Relaxed structures: P-3m1 MgBe2N2(0001) on F-43m GaAs(111)A

7 cells of MgBe2N2(0001) on 4 of GaAs(111)A, with [1-540] along [10-1]; the film is strained by +2.8% and +2.8% in the plane and −0.7% along its normal. The learned potential PET-MAD placed the film on the substrate, for up to three pairs of terminations. DFT then relaxed up to 6 Å on each side of the interface, with the rest of the substrate held and the rest of the film rigid, and the same atoms of each slab alone.

The interface (28 As, 56 Be, 28 Ga, 28 Mg and 56 N atoms), relaxed in r2SCAN+rVV10:
196
Lattice="7.9899 0 0 3.9949 6.9194 0 0 0 56" pbc="T T F"
Ga 7.988 0.003 7.015
As 3.997 2.302 7.88
As 7.989 2.205 8.305
As 5.909 5.815 8.294
As 10.079 5.814 8.3
Ga 3.997 0.145 8.962
Ga 2.13 3.381 8.957
Ga 5.86 3.387 8.961
Ga 4.004 6.919 9.523
As 5.996 3.461 11.49
As 9.984 3.462 11.487
As 7.991 6.913 11.489
As 3.994 6.918 11.825
Ga 1.998 1.153 12.379
Ga 5.992 1.153 12.379
Ga 3.995 4.613 12.379
Ga 7.99 4.613 12.379
As 1.998 1.153 14.825
As 5.992 1.153 14.825
As 3.995 4.613 14.825
As 7.99 4.613 14.825
Ga 3.995 2.307 15.64
Ga 7.99 2.307 15.64
Ga 5.992 5.766 15.64
Ga 9.987 5.766 15.64
As 3.995 2.307 18.087
As 7.99 2.307 18.087
As 5.992 5.766 18.087
As 9.987 5.766 18.087
Ga 0 0 18.902
Ga 3.995 0 18.902
Ga 1.998 3.46 18.902
Ga 5.992 3.46 18.902
As 0 0 21.349
As 3.995 0 21.349
As 1.998 3.46 21.349
As 5.992 3.46 21.349
Ga 1.998 1.153 22.164
Ga 5.992 1.153 22.164
Ga 3.995 4.613 22.164
Ga 7.99 4.613 22.164
As 2.011 1.161 24.599
As 5.986 1.162 24.597
As 4.001 4.601 24.595
As 7.995 4.619 24.623
Ga 7.991 2.295 25.405
Ga 5.979 5.775 25.413
Ga 10.013 5.777 25.407
Ga 3.999 2.309 25.47
As 8.082 2.042 27.842
As 10.22 6.004 27.843
As 5.727 5.811 27.858
As 3.997 2.317 27.981
Ga 6.277 3.489 28.347
Ga 9.823 3.699 28.329
Ga 7.904 6.677 28.29
Be 7.457 1.573 30.298
Be 10.881 5.668 30.301
Be 5.633 6.59 30.299
Be 7.985 4.621 30.382
Be 4.635 0.754 30.486
Be 2.326 2.517 30.48
Be 5.004 3.643 30.484
N 6.779 3.356 30.641
N 9.68 4.199 30.642
N 7.499 6.287 30.664
N 6.29 0.366 30.846
N 1.162 1.284 30.845
N 4.522 5.266 30.847
N 3.99 2.306 30.97
Mg 2.845 0.972 32.248
Mg 5.718 1.979 32.246
Mg 8.561 2.922 32.199
Mg 3.41 3.964 32.249
Mg 6.238 4.963 32.201
Mg 9.162 5.954 32.203
Mg 11.982 6.918 32.206
N 4.562 0.649 33.623
N 7.415 1.656 33.611
N 2.271 2.641 33.622
N 5.142 3.628 33.622
N 7.987 4.612 33.576
N 10.832 5.595 33.612
N 5.711 6.586 33.613
Be 6.27 0.324 34.097
Be 1.136 1.323 34.096
Be 3.992 2.305 34.094
Be 6.844 3.3 34.093
Be 9.694 4.278 34.093
Be 4.569 5.27 34.097
Be 7.422 6.258 34.094
Be 4.562 0.658 35.36
Be 7.416 1.646 35.36
Be 2.28 2.635 35.36
Be 5.133 3.623 35.36
Be 7.987 4.612 35.36
Be 10.84 5.6 35.36
Be 5.704 6.589 35.36
N 6.274 0.329 35.844
N 1.138 1.317 35.844
N 3.991 2.306 35.844
N 6.845 3.294 35.844
N 9.698 4.283 35.844
N 4.562 5.271 35.844
N 7.415 6.26 35.844
Mg 2.85 0.988 37.233
Mg 5.703 1.976 37.233
Mg 8.557 2.965 37.233
Mg 3.42 3.953 37.233
Mg 6.274 4.942 37.233
Mg 9.128 5.93 37.233
Mg 11.981 6.919 37.233
N 4.563 0.658 38.622
N 7.417 1.646 38.622
N 2.28 2.635 38.622
N 5.134 3.623 38.622
N 7.988 4.612 38.622
N 10.841 5.6 38.622
N 5.705 6.589 38.622
Be 6.275 0.329 39.106
Be 1.138 1.317 39.106
Be 3.992 2.306 39.106
Be 6.845 3.294 39.106
Be 9.699 4.283 39.106
Be 4.563 5.271 39.106
Be 7.416 6.26 39.106
Be 4.562 0.658 40.376
Be 7.416 1.646 40.376
Be 2.28 2.635 40.376
Be 5.133 3.623 40.376
Be 7.987 4.612 40.376
Be 10.84 5.6 40.376
Be 5.704 6.589 40.376
N 6.274 0.329 40.86
N 1.138 1.317 40.86
N 3.991 2.306 40.86
N 6.845 3.294 40.86
N 9.698 4.283 40.86
N 4.562 5.271 40.86
N 7.415 6.26 40.86
Mg 2.85 0.988 42.249
Mg 5.703 1.976 42.249
Mg 8.557 2.965 42.249
Mg 3.42 3.953 42.249
Mg 6.274 4.942 42.249
Mg 9.128 5.93 42.249
Mg 11.981 6.919 42.249
N 4.563 0.658 43.638
N 7.417 1.646 43.638
N 2.28 2.635 43.638
N 5.134 3.623 43.638
N 7.988 4.612 43.638
N 10.841 5.6 43.638
N 5.705 6.589 43.638
Be 6.275 0.329 44.122
Be 1.138 1.317 44.122
Be 3.992 2.306 44.122
Be 6.845 3.294 44.122
Be 9.699 4.283 44.122
Be 4.563 5.271 44.122
Be 7.416 6.26 44.122
Be 4.561 0.658 45.385
Be 7.415 1.647 45.385
Be 2.279 2.635 45.385
Be 5.132 3.624 45.385
Be 7.986 4.612 45.385
Be 10.839 5.601 45.385
Be 5.703 6.589 45.385
N 6.274 0.328 45.861
N 1.137 1.317 45.861
N 3.991 2.305 45.861
N 6.844 3.294 45.861
N 9.698 4.282 45.861
N 4.562 5.271 45.861
N 7.415 6.259 45.861
Mg 2.85 0.987 47.255
Mg 5.704 1.976 47.255
Mg 8.557 2.964 47.255
Mg 3.421 3.953 47.255
Mg 6.275 4.941 47.255
Mg 9.128 5.93 47.255
Mg 11.982 6.918 47.255
N 4.561 0.656 48.696
N 7.414 1.645 48.696
N 2.278 2.633 48.696
N 5.132 3.622 48.696
N 7.985 4.61 48.696
N 10.839 5.599 48.696
N 5.702 6.587 48.696
Be 6.273 0.328 49.035
Be 1.137 1.316 49.035
Be 3.99 2.305 49.035
Be 6.844 3.293 49.035
Be 9.697 4.282 49.035
Be 4.561 5.27 49.035
Be 7.414 6.259 49.035

The strained slab of P-3m1 MgBe2N2(0001) alone (56 Be, 28 Mg and 56 N atoms), relaxed in r2SCAN+rVV10:
140
Lattice="7.9899 0 0 3.9949 6.9194 0 0 0 32" pbc="T T F"
Be 4.562 0.656 6.699
Be 7.415 1.645 6.699
Be 2.279 2.633 6.699
Be 5.133 3.622 6.699
Be 7.986 4.61 6.7
Be 10.839 5.599 6.699
Be 5.703 6.587 6.699
N 6.274 0.327 7.036
N 1.138 1.315 7.036
N 3.991 2.304 7.036
N 6.844 3.292 7.036
N 9.698 4.281 7.036
N 4.562 5.269 7.036
N 7.415 6.258 7.036
Mg 2.85 0.986 8.48
Mg 5.703 1.974 8.48
Mg 8.557 2.962 8.48
Mg 3.42 3.951 8.48
Mg 6.274 4.939 8.48
Mg 9.127 5.928 8.48
Mg 11.981 6.916 8.48
N 4.561 0.656 9.873
N 7.415 1.645 9.873
N 2.278 2.633 9.873
N 5.132 3.622 9.873
N 7.986 4.61 9.873
N 10.839 5.599 9.873
N 5.703 6.587 9.873
Be 6.273 0.326 10.355
Be 1.137 1.315 10.355
Be 3.991 2.303 10.355
Be 6.844 3.292 10.355
Be 9.698 4.28 10.355
Be 4.561 5.269 10.355
Be 7.415 6.257 10.355
Be 4.561 0.656 11.62
Be 7.415 1.644 11.62
Be 2.279 2.633 11.62
Be 5.132 3.621 11.62
Be 7.986 4.61 11.62
Be 10.839 5.598 11.62
Be 5.703 6.587 11.62
N 6.273 0.327 12.104
N 1.136 1.315 12.104
N 3.99 2.304 12.104
N 6.844 3.292 12.104
N 9.697 4.281 12.104
N 4.561 5.269 12.104
N 7.414 6.258 12.104
Mg 2.849 0.985 13.493
Mg 5.702 1.974 13.493
Mg 8.556 2.962 13.493
Mg 3.419 3.951 13.493
Mg 6.273 4.939 13.493
Mg 9.127 5.928 13.493
Mg 11.98 6.916 13.493
N 4.562 0.656 14.882
N 7.416 1.644 14.882
N 2.279 2.633 14.882
N 5.133 3.621 14.882
N 7.986 4.61 14.882
N 10.84 5.598 14.882
N 5.704 6.587 14.882
Be 6.274 0.327 15.366
Be 1.137 1.315 15.366
Be 3.991 2.304 15.366
Be 6.844 3.292 15.366
Be 9.698 4.281 15.366
Be 4.561 5.269 15.366
Be 7.415 6.258 15.366
Be 4.561 0.656 16.636
Be 7.415 1.644 16.636
Be 2.279 2.633 16.636
Be 5.132 3.621 16.636
Be 7.986 4.61 16.636
Be 10.839 5.598 16.636
Be 5.703 6.587 16.636
N 6.273 0.327 17.12
N 1.136 1.315 17.12
N 3.99 2.304 17.12
N 6.844 3.292 17.12
N 9.697 4.281 17.12
N 4.561 5.269 17.12
N 7.414 6.258 17.12
Mg 2.849 0.985 18.509
Mg 5.702 1.974 18.509
Mg 8.556 2.962 18.509
Mg 3.419 3.951 18.509
Mg 6.273 4.939 18.509
Mg 9.127 5.928 18.509
Mg 11.98 6.916 18.509
N 4.562 0.656 19.898
N 7.416 1.644 19.898
N 2.279 2.633 19.898
N 5.133 3.621 19.898
N 7.986 4.61 19.898
N 10.84 5.598 19.898
N 5.704 6.587 19.898
Be 6.274 0.327 20.382
Be 1.137 1.315 20.382
Be 3.991 2.304 20.382
Be 6.844 3.292 20.382
Be 9.698 4.281 20.382
Be 4.561 5.269 20.382
Be 7.415 6.258 20.382
Be 4.56 0.656 21.645
Be 7.414 1.645 21.645
Be 2.277 2.633 21.645
Be 5.131 3.622 21.645
Be 7.984 4.61 21.645
Be 10.838 5.599 21.645
Be 5.702 6.587 21.645
N 6.273 0.326 22.12
N 1.136 1.315 22.12
N 3.99 2.303 22.12
N 6.843 3.292 22.12
N 9.697 4.28 22.12
N 4.561 5.269 22.12
N 7.414 6.257 22.12
Mg 2.849 0.985 23.515
Mg 5.703 1.973 23.515
Mg 8.556 2.962 23.515
Mg 3.42 3.95 23.515
Mg 6.274 4.939 23.515
Mg 9.127 5.927 23.515
Mg 11.981 6.916 23.515
N 4.56 0.654 24.956
N 7.413 1.642 24.956
N 2.277 2.631 24.956
N 5.13 3.619 24.956
N 7.984 4.608 24.956
N 10.838 5.596 24.956
N 5.701 6.585 24.956
Be 6.272 0.325 25.295
Be 1.135 1.314 25.295
Be 3.989 2.302 25.295
Be 6.843 3.291 25.295
Be 9.696 4.279 25.295
Be 4.56 5.268 25.295
Be 7.413 6.256 25.295

The interface (28 As, 56 Be, 28 Ga, 28 Mg and 56 N atoms), relaxed in r2SCAN+rVV10:
196
Lattice="7.9899 0 0 3.9949 6.9194 0 0 0 56" pbc="T T F"
As 4.051 2.331 6.713
As 7.944 2.33 6.715
As 5.997 5.704 6.71
Ga 0.418 0.232 7.811
Ga 3.59 0.231 7.808
Ga 2.004 2.982 7.808
Ga 5.997 3.459 7.79
As 5.994 3.458 10.243
As 9.989 3.481 10.218
As 8.008 6.909 10.221
As 11.969 6.908 10.221
Ga 1.998 1.155 11.045
Ga 5.993 1.17 11.041
Ga 4.011 4.605 11.042
Ga 7.975 4.605 11.041
As 1.998 1.153 13.499
As 5.992 1.153 13.499
As 3.995 4.613 13.499
As 7.99 4.613 13.499
Ga 3.995 2.307 14.315
Ga 7.99 2.307 14.315
Ga 5.992 5.766 14.315
Ga 9.987 5.766 14.315
As 3.995 2.307 16.761
As 7.99 2.307 16.761
As 5.992 5.766 16.761
As 9.987 5.766 16.761
Ga 0 0 17.576
Ga 3.995 0 17.576
Ga 1.998 3.46 17.576
Ga 5.992 3.46 17.576
As 0 0 20.023
As 3.995 0 20.023
As 1.998 3.46 20.023
As 5.992 3.46 20.023
Ga 1.998 1.153 20.838
Ga 5.992 1.153 20.838
Ga 3.995 4.613 20.838
Ga 7.99 4.613 20.838
As 1.998 1.153 23.285
As 5.992 1.153 23.285
As 3.995 4.613 23.285
As 7.99 4.613 23.285
Ga 5.994 5.767 23.971
Ga 3.998 2.305 24.12
Ga 9.979 5.775 24.132
Ga 7.989 2.308 24.187
As 5.873 5.781 26.374
As 3.856 2.382 26.613
As 9.947 5.66 26.6
As 8.154 2.368 26.701
Ga 6.017 3.422 26.885
Ga 7.94 6.917 26.869
Ga 7.84 0.038 27.416
Ga 2.075 3.56 28.114
As 5.229 6.168 29.248
Be 5.518 4.298 30.522
Be 2.507 3.69 30.579
Be 2.053 0.867 30.669
Be 4.823 1.689 30.749
Be 7.705 2.689 30.738
Be 8.271 5.678 30.73
Be 11 6.717 30.735
N 3.703 0.397 31.113
N 6.52 1.407 31.063
N 1.403 2.393 31.116
N 4.274 3.303 31.062
N 7.14 4.302 31.065
N 9.947 5.373 31.08
N 4.74 6.445 31.149
Mg 3.696 4.982 32.433
Mg 8.257 1.09 32.525
Mg 3.115 2.063 32.516
Mg 5.973 3.02 32.549
Mg 8.848 4.021 32.5
Mg 6.51 5.989 32.461
Mg 5.378 0.065 32.55
N 1.969 0.727 33.901
N 4.827 1.717 33.91
N 7.68 2.706 33.907
N 2.549 3.695 33.899
N 5.396 4.683 33.887
N 8.248 5.667 33.901
N 11.105 6.661 33.898
Be 3.671 0.393 34.379
Be 6.54 1.383 34.391
Be 1.402 2.376 34.385
Be 4.251 3.371 34.382
Be 7.116 4.362 34.377
Be 9.975 5.337 34.377
Be 4.821 6.326 34.373
Be 1.972 0.728 35.646
Be 4.826 1.717 35.646
Be 7.679 2.705 35.646
Be 2.543 3.694 35.646
Be 5.396 4.682 35.646
Be 8.25 5.671 35.646
Be 11.103 6.659 35.646
N 3.684 0.399 36.13
N 6.537 1.388 36.13
N 1.401 2.376 36.13
N 4.254 3.365 36.13
N 7.108 4.353 36.13
N 9.961 5.341 36.13
N 4.825 6.33 36.13
Mg 5.396 0.069 37.52
Mg 8.249 1.058 37.52
Mg 3.113 2.046 37.52
Mg 5.967 3.035 37.52
Mg 8.82 4.023 37.52
Mg 3.684 5.012 37.52
Mg 6.537 6 37.52
N 1.973 0.728 38.908
N 4.827 1.717 38.908
N 7.68 2.705 38.908
N 2.544 3.694 38.908
N 5.397 4.682 38.908
N 8.251 5.671 38.908
N 11.104 6.659 38.908
Be 3.684 0.399 39.392
Be 6.538 1.388 39.392
Be 1.402 2.376 39.392
Be 4.255 3.365 39.392
Be 7.109 4.353 39.392
Be 9.962 5.342 39.392
Be 4.826 6.33 39.392
Be 1.972 0.728 40.663
Be 4.826 1.717 40.663
Be 7.679 2.705 40.663
Be 2.543 3.694 40.663
Be 5.396 4.682 40.663
Be 8.25 5.671 40.663
Be 11.103 6.659 40.663
N 3.684 0.399 41.147
N 6.537 1.388 41.147
N 1.401 2.376 41.147
N 4.254 3.365 41.147
N 7.108 4.353 41.147
N 9.961 5.341 41.147
N 4.825 6.33 41.147
Mg 5.396 0.069 42.536
Mg 8.249 1.058 42.536
Mg 3.113 2.046 42.536
Mg 5.967 3.035 42.536
Mg 8.82 4.023 42.536
Mg 3.684 5.012 42.536
Mg 6.537 6 42.536
N 1.973 0.728 43.924
N 4.827 1.717 43.924
N 7.68 2.705 43.924
N 2.544 3.694 43.924
N 5.397 4.682 43.924
N 8.251 5.671 43.924
N 11.104 6.659 43.924
Be 3.684 0.399 44.409
Be 6.538 1.388 44.409
Be 1.402 2.376 44.409
Be 4.255 3.365 44.409
Be 7.109 4.353 44.409
Be 9.962 5.342 44.409
Be 4.826 6.33 44.409
Be 1.971 0.729 45.672
Be 4.825 1.717 45.672
Be 7.678 2.706 45.672
Be 2.542 3.694 45.672
Be 5.395 4.683 45.672
Be 8.249 5.671 45.672
Be 11.102 6.66 45.672
N 3.683 0.399 46.147
N 6.537 1.387 46.147
N 1.401 2.376 46.147
N 4.254 3.364 46.147
N 7.108 4.352 46.147
N 9.961 5.341 46.147
N 4.825 6.329 46.147
Mg 5.397 0.069 47.541
Mg 8.25 1.057 47.541
Mg 3.114 2.046 47.541
Mg 5.967 3.034 47.541
Mg 8.821 4.023 47.541
Mg 3.684 5.011 47.541
Mg 6.538 6 47.541
N 1.97 0.726 48.983
N 4.824 1.715 48.983
N 7.678 2.703 48.983
N 2.541 3.692 48.983
N 5.395 4.68 48.983
N 8.248 5.669 48.983
N 11.102 6.657 48.983
Be 3.683 0.398 49.322
Be 6.536 1.386 49.322
Be 1.4 2.375 49.322
Be 4.253 3.363 49.322
Be 7.107 4.352 49.322
Be 9.96 5.34 49.322
Be 4.824 6.329 49.322
